Relaxed structures: C2/m AlWO4(20-1) on R3m MoS2(0001)

2 cells of AlWO4(20-1) on 8 of MoS2(0001), with [010] along [10-10]; the film is strained by +0.9% and −3.6% in the plane and +1.6% along its normal. The learned potential PET-MAD placed the film on the substrate, for up to three pairs of terminations. DFT then relaxed up to 6 Å on each side of the interface, with the rest of the substrate held and the rest of the film rigid, and the same atoms of each slab alone.

The interface (28 Al, 32 Mo, 112 O, 64 S and 28 W atoms), relaxed in r2SCAN+rVV10:
264
Lattice="0 5.5037 0 -12.7102 0 0 0 0 60.48" pbc="T T F"
S -11.123 0.926 6.717
S -7.946 0.926 6.717
S -4.768 0.926 6.717
S -1.591 0.926 6.717
S -9.535 3.678 6.717
S -6.357 3.678 6.717
S -3.18 3.678 6.717
S -0.002 3.678 6.717
Mo -9.535 0.008 8.272
Mo -6.358 0.008 8.272
Mo -3.18 0.008 8.272
Mo -0.003 0.008 8.272
Mo -11.124 2.76 8.272
Mo -7.946 2.76 8.272
Mo -4.769 2.76 8.272
Mo -1.591 2.76 8.272
S -11.123 0.927 9.826
S -7.946 0.927 9.826
S -4.768 0.927 9.826
S -1.591 0.927 9.826
S -9.535 3.679 9.826
S -6.357 3.679 9.826
S -3.179 3.679 9.826
S -0.002 3.679 9.826
S -9.533 0 12.861
S -6.355 0 12.861
S -3.178 0 12.861
S 0 0 12.861
S -11.121 2.752 12.861
S -7.944 2.752 12.861
S -4.766 2.752 12.861
S -1.589 2.752 12.861
Mo -9.533 1.835 14.415
Mo -6.355 1.835 14.415
Mo -3.178 1.835 14.415
Mo 0 1.835 14.415
Mo -11.121 4.586 14.415
Mo -7.944 4.586 14.415
Mo -4.766 4.586 14.415
Mo -1.589 4.586 14.415
S -9.533 0 15.97
S -6.355 0 15.97
S -3.178 0 15.97
S 0 0 15.97
S -11.121 2.752 15.97
S -7.944 2.752 15.97
S -4.766 2.752 15.97
S -1.589 2.752 15.97
S -9.533 1.835 19.063
S -6.355 1.835 19.063
S -3.178 1.835 19.063
S 0 1.835 19.063
S -11.121 4.586 19.063
S -7.944 4.586 19.063
S -4.766 4.586 19.063
S -1.589 4.586 19.063
Mo -11.121 0.917 20.618
Mo -7.944 0.917 20.618
Mo -4.766 0.917 20.618
Mo -1.589 0.917 20.618
Mo -9.533 3.669 20.618
Mo -6.355 3.669 20.618
Mo -3.178 3.669 20.618
Mo 0 3.669 20.618
S -9.533 1.835 22.173
S -6.355 1.835 22.173
S -3.178 1.835 22.173
S 0 1.835 22.173
S -11.121 4.586 22.173
S -7.944 4.586 22.173
S -4.766 4.586 22.173
S -1.589 4.586 22.173
S -11.127 0.905 25.23
S -7.945 0.907 25.227
S -4.769 0.895 25.23
S -1.591 0.893 25.227
S -3.181 3.646 25.224
S -9.541 3.659 25.225
S -6.362 3.656 25.23
S -0.004 3.65 25.231
Mo -11.127 2.738 26.783
Mo -7.952 2.742 26.78
Mo -4.773 2.73 26.777
Mo -1.593 2.727 26.779
Mo -9.536 5.495 26.778
Mo -6.358 5.489 26.782
Mo -3.179 5.48 26.781
Mo -0.002 5.483 26.78
S -11.126 0.901 28.344
S -7.943 0.911 28.325
S -4.767 0.897 28.343
S -1.587 0.891 28.326
S -3.186 3.638 28.315
S -0.008 3.649 28.346
S -9.543 3.67 28.318
S -6.36 3.653 28.344
O -9.135 2.231 30.828
O -2.773 5.011 30.831
O -2.295 2.255 30.979
O -8.645 4.987 30.977
W -2.382 0.78 32.213
O -0.436 0.839 32.152
O -10.741 0.862 32.238
O -6.791 0.898 32.153
O -4.387 0.878 32.242
W -8.738 0.959 32.21
W -8.738 3.513 32.207
O -10.744 3.623 32.227
O -6.795 3.586 32.162
O -4.388 3.616 32.23
W -2.382 3.729 32.209
O -0.439 3.656 32.161
Al -11.94 2.244 32.358
Al -5.584 4.997 32.359
Al -5.548 2.245 32.524
Al -11.901 4.996 32.523
O -2.48 2.253 33.607
O -8.834 4.988 33.605
O -8.813 2.239 33.734
O -2.458 5.003 33.736
O -12.051 2.245 34.161
O -5.697 4.997 34.162
O -5.665 2.243 34.333
O -12.019 4.995 34.333
Al -2.52 2.246 35.505
Al -8.875 4.994 35.504
O -10.121 0.882 35.618
O -7.584 0.853 35.631
O -3.767 0.855 35.624
O -1.229 0.883 35.63
O -10.122 3.603 35.621
O -7.585 3.632 35.631
O -3.767 3.637 35.622
O -1.228 3.608 35.632
W -5.675 0.759 35.669
W -12.03 0.976 35.667
Al -8.833 2.242 35.689
W -12.031 3.511 35.669
W -5.676 3.728 35.667
Al -2.478 4.997 35.69
O -5.694 2.247 36.991
O -12.049 4.999 36.991
O -11.999 2.239 37.154
O -5.644 4.991 37.154
O -2.523 2.245 37.47
O -8.878 4.997 37.47
O -8.837 2.241 37.632
O -2.482 4.993 37.632
Al -5.714 2.246 38.889
Al -12.069 4.998 38.889
O -10.764 0.84 38.984
W -8.859 0.76 38.978
O -6.939 0.84 38.971
O -4.418 0.901 38.979
O -0.59 0.896 38.969
W -2.498 0.971 38.973
W -2.503 3.512 38.978
O -6.946 3.648 38.969
O -4.409 3.592 38.984
O -0.583 3.592 38.971
O -10.773 3.653 38.979
W -8.853 3.723 38.973
Al -11.997 2.244 39.062
Al -5.642 4.996 39.062
O -8.875 2.247 40.318
O -2.52 4.999 40.318
O -2.47 2.239 40.481
O -8.825 4.991 40.481
O -5.704 2.245 40.797
O -12.059 4.997 40.797
O -12.018 2.241 40.959
O -5.663 4.993 40.959
Al -8.895 2.246 42.216
Al -2.54 4.998 42.216
W -12.04 0.76 42.305
O -10.12 0.84 42.299
O -1.235 0.84 42.311
O -7.599 0.901 42.306
O -3.771 0.896 42.296
W -5.679 0.971 42.3
W -5.685 3.512 42.305
O -10.127 3.648 42.296
O -7.59 3.592 42.311
O -3.765 3.592 42.299
W -12.034 3.723 42.3
O -1.244 3.653 42.306
Al -2.468 2.244 42.39
Al -8.823 4.996 42.39
O -12.056 2.247 43.645
O -5.701 4.999 43.645
O -5.651 2.239 43.808
O -12.007 4.991 43.808
O -8.885 2.245 44.125
O -2.53 4.997 44.125
O -2.489 2.241 44.286
O -8.845 4.993 44.286
Al -12.076 2.246 45.543
Al -5.721 4.998 45.543
O -4.416 0.84 45.638
W -2.511 0.76 45.632
O -0.591 0.84 45.626
O -10.78 0.901 45.634
O -6.953 0.896 45.623
W -8.86 0.971 45.627
W -8.866 3.512 45.632
O -10.771 3.592 45.638
O -6.946 3.592 45.626
O -0.597 3.648 45.623
O -4.425 3.653 45.634
W -2.505 3.723 45.627
Al -5.649 2.244 45.717
Al -12.004 4.996 45.717
O -2.527 2.247 46.973
O -8.882 4.999 46.973
O -8.833 2.239 47.136
O -2.478 4.991 47.136
O -12.066 2.245 47.452
O -5.711 4.997 47.452
O -5.67 2.241 47.614
O -12.026 4.993 47.614
W -5.69 0.756 48.94
W -12.047 0.981 48.937
Al -2.549 2.244 48.906
W -12.045 3.508 48.94
W -5.692 3.732 48.937
Al -8.904 4.996 48.906
O -7.609 0.836 49.007
O -3.769 0.843 49
O -10.127 0.893 48.999
O -1.255 0.898 49.003
O -10.124 3.594 49
O -7.61 3.65 49.003
O -3.772 3.645 48.999
O -1.254 3.588 49.007
Al -8.832 2.243 49.073
Al -2.477 4.994 49.073
O -5.709 2.245 50.294
O -12.064 4.997 50.294
O -12.021 2.242 50.446
O -5.666 4.994 50.446
O -2.535 2.242 50.927
O -8.89 4.994 50.927
O -8.848 2.244 51.039
O -2.493 4.996 51.039
Al -5.723 2.244 52.082
Al -12.078 4.996 52.082
Al -12.023 2.244 52.224
Al -5.668 4.995 52.224
O -10.849 0.838 52.444
W -8.873 0.786 52.424
O -6.896 0.853 52.441
O -4.496 0.897 52.444
W -2.518 0.946 52.422
O -0.54 0.881 52.441
W -2.518 3.538 52.424
O -10.851 3.649 52.444
O -6.895 3.633 52.441
O -4.494 3.589 52.444
O -0.54 3.605 52.441
W -8.873 3.698 52.422
O -8.905 2.244 53.645
O -2.55 4.996 53.645
O -2.485 2.24 53.838
O -8.84 4.992 53.838

The strained slab of C2/m AlWO4(20-1) alone (28 Al, 112 O and 28 W atoms), relaxed in r2SCAN+rVV10:
168
Lattice="0 5.5037 0 -12.7102 0 0 0 0 38.4" pbc="T T F"
O -9.11 2.229 7.678
O -2.755 4.981 7.678
O -2.28 2.229 7.836
O -8.636 4.981 7.836
O -0.423 0.82 9.031
O -6.778 0.887 9.031
O -6.779 3.572 9.032
O -0.423 3.639 9.031
O -10.73 0.849 9.104
W -2.371 0.753 9.064
O -4.375 0.858 9.104
W -8.726 0.954 9.064
W -8.727 3.505 9.064
O -10.731 3.61 9.103
O -4.375 3.6 9.104
W -2.371 3.705 9.064
Al -11.929 2.229 9.239
Al -5.574 4.981 9.239
Al -5.534 2.229 9.4
Al -11.889 4.981 9.4
O -2.466 2.229 10.468
O -8.82 4.981 10.468
O -8.802 2.229 10.595
O -2.447 4.981 10.595
O -12.028 2.23 11.039
O -5.673 4.982 11.039
O -5.64 2.228 11.209
O -11.995 4.98 11.209
Al -2.497 2.229 12.363
Al -8.853 4.981 12.363
W -5.652 0.745 12.543
O -7.561 0.84 12.502
O -3.744 0.837 12.492
O -10.099 0.869 12.489
O -1.207 0.867 12.501
W -12.008 0.961 12.541
W -12.008 3.497 12.543
O -10.1 3.589 12.492
O -7.562 3.619 12.501
O -3.744 3.621 12.489
O -1.206 3.591 12.502
W -5.652 3.713 12.541
Al -8.809 2.229 12.551
Al -2.454 4.981 12.551
O -5.671 2.232 13.864
O -12.026 4.984 13.864
O -11.976 2.225 14.027
O -5.621 4.977 14.027
O -2.5 2.231 14.344
O -8.855 4.983 14.344
O -8.814 2.227 14.505
O -2.459 4.979 14.505
O -6.915 0.825 15.845
O -0.567 0.882 15.842
W -2.474 0.957 15.846
Al -5.691 2.232 15.762
O -6.922 3.634 15.842
O -0.56 3.577 15.845
W -8.829 3.709 15.846
Al -12.046 4.984 15.762
W -8.835 0.746 15.851
O -10.74 0.826 15.857
O -4.395 0.886 15.852
Al -11.974 2.23 15.936
W -2.48 3.498 15.851
O -10.75 3.638 15.852
O -4.385 3.578 15.857
Al -5.619 4.981 15.936
O -8.852 2.232 17.192
O -2.497 4.984 17.192
O -2.447 2.225 17.354
O -8.802 4.977 17.354
O -5.681 2.231 17.671
O -12.036 4.983 17.671
O -11.995 2.227 17.832
O -5.64 4.979 17.832
Al -8.872 2.232 19.089
Al -2.516 4.984 19.089
W -12.016 0.746 19.178
O -10.096 0.825 19.172
O -1.211 0.826 19.184
O -7.576 0.886 19.18
O -3.748 0.882 19.169
W -5.655 0.957 19.173
W -5.661 3.498 19.178
O -10.103 3.634 19.169
O -7.566 3.578 19.184
O -3.741 3.577 19.172
O -1.221 3.638 19.18
W -12.011 3.709 19.173
Al -2.445 2.23 19.263
Al -8.8 4.981 19.263
O -12.033 2.232 20.519
O -5.678 4.984 20.519
O -5.628 2.225 20.682
O -11.983 4.977 20.682
O -8.862 2.231 20.998
O -2.507 4.983 20.998
O -2.466 2.227 21.16
O -8.821 4.979 21.16
Al -12.053 2.232 22.416
Al -5.698 4.984 22.416
W -2.487 0.746 22.505
O -4.392 0.826 22.511
O -0.567 0.825 22.499
O -10.757 0.886 22.507
O -6.929 0.882 22.496
W -8.837 0.957 22.5
W -8.842 3.498 22.505
O -10.747 3.578 22.511
O -6.922 3.577 22.499
O -4.402 3.638 22.507
O -0.574 3.634 22.496
W -2.482 3.709 22.5
Al -5.626 2.23 22.59
Al -11.981 4.981 22.59
O -2.504 2.232 23.846
O -8.859 4.984 23.846
O -8.809 2.225 24.009
O -2.454 4.977 24.009
O -12.043 2.231 24.325
O -5.688 4.983 24.325
O -5.647 2.227 24.487
O -12.002 4.979 24.487
W -5.666 0.741 25.814
W -12.023 0.966 25.81
Al -2.525 2.23 25.779
W -12.021 3.493 25.814
W -5.668 3.718 25.81
Al -8.88 4.982 25.779
O -7.585 0.822 25.88
O -3.745 0.828 25.873
O -10.103 0.879 25.873
O -1.232 0.883 25.876
Al -8.809 2.228 25.947
O -10.101 3.58 25.873
O -7.587 3.635 25.876
O -3.748 3.631 25.873
O -1.23 3.574 25.88
Al -2.454 4.98 25.947
O -5.685 2.231 27.167
O -12.04 4.982 27.167
O -11.998 2.228 27.319
O -5.643 4.98 27.319
O -2.511 2.228 27.8
O -8.866 4.979 27.8
O -8.824 2.23 27.912
O -2.469 4.982 27.912
Al -5.699 2.23 28.956
Al -12.054 4.981 28.956
Al -11.999 2.229 29.097
Al -5.644 4.981 29.097
O -10.825 0.823 29.317
W -8.849 0.771 29.297
O -6.872 0.839 29.314
O -4.472 0.883 29.317
W -2.495 0.932 29.295
O -0.516 0.867 29.314
W -2.494 3.523 29.297
O -10.827 3.634 29.317
O -6.872 3.618 29.314
O -4.47 3.575 29.317
O -0.517 3.591 29.314
W -8.85 3.684 29.295
O -8.881 2.23 30.518
O -2.526 4.982 30.518
O -2.461 2.226 30.711
O -8.816 4.978 30.711
